Relaxed structures from a DFT study of gaseous Bi(SiH3)3; name: tris(silyl)bismuth

They can include metastable forms and fragments. An ion may have rearranged or come apart. Learned potentials proposed many of the starting structures.

The neutral form of Bi(SiH3)3 (1 Bi, 9 H and 3 Si atoms, singlet), relaxed in ωB97X-D3(BJ):
13
pbc="F F F"
Bi -0.414 1.219 1.123
Si 1.658 1.109 -0.44
H 2.855 0.675 0.33
H 1.423 0.137 -1.541
H 1.936 2.443 -1.036
Si 0.038 -1.3 1.572
H 0.847 -1.474 2.808
H -1.249 -2.026 1.741
H 0.779 -1.904 0.432
Si -1.768 0.401 -0.938
H -3.214 0.292 -0.608
H -1.281 -0.933 -1.38
H -1.609 1.362 -2.062

The cation of Bi(SiH3)3 (1 Bi, 9 H and 3 Si atoms, charge +1, doublet), relaxed in ωB97X-D3(BJ):
13
pbc="F F F"
Bi 0.4 0.11 -0.497
Si -1.778 1.386 -1.129
H -2.226 0.769 -2.392
H -2.697 1.144 0.004
H -1.367 2.798 -1.261
Si 1.671 1.102 1.546
H 2.935 0.344 1.612
H 1.842 2.532 1.226
H 0.776 0.859 2.699
Si 0.142 -2.479 -0.459
H -0.441 -2.82 -1.772
H 1.509 -2.995 -0.255
H -0.767 -2.749 0.677

The anion of Bi(SiH3)3 (1 Bi, 9 H and 3 Si atoms, charge -1, doublet), relaxed in ωB97X-D3(BJ):
13
pbc="F F F"
Bi -0.443 0.931 0.99
Si 1.493 0.543 -0.661
H 2.825 0.433 0.016
H 1.357 -0.705 -1.475
H 1.639 1.653 -1.656
Si 0.482 -1.38 2.186
H 1.735 -1.491 3.03
H -0.591 -1.919 3.094
H 0.667 -2.463 1.16
Si -1.989 1.137 -1.3
H -3.436 0.966 -0.92
H -1.715 -0.024 -2.215
H -2.022 2.317 -2.25
